Relaxed surfaces of SeSb2S2 (R-3m)

Miller indices refer to the conventional cell with roughly a = 4.0 Å, c = 27.9 Å. A slab's termination, or an adsorbate's site, needn't be the most stable one. Unless it was free, the lattice is the bulk crystal's, which may come from another functional.

A (0001) slab (4 S, 4 Sb and 2 Se atoms), relaxed in r2SCAN+rVV10:
10
Lattice="3.9377 0 0 -1.9689 3.4102 0 0 0 30.3611" pbc="T T F"
S 0 0 7.143
Sb 1.969 1.137 8.544
Se 0 2.273 10.468
Sb 0 0 12.385
S 1.969 1.137 13.794
S 0 2.273 16.567
Sb 0 0 17.976
Se 1.969 1.137 19.893
Sb 0 2.273 21.817
S 0 0 23.219
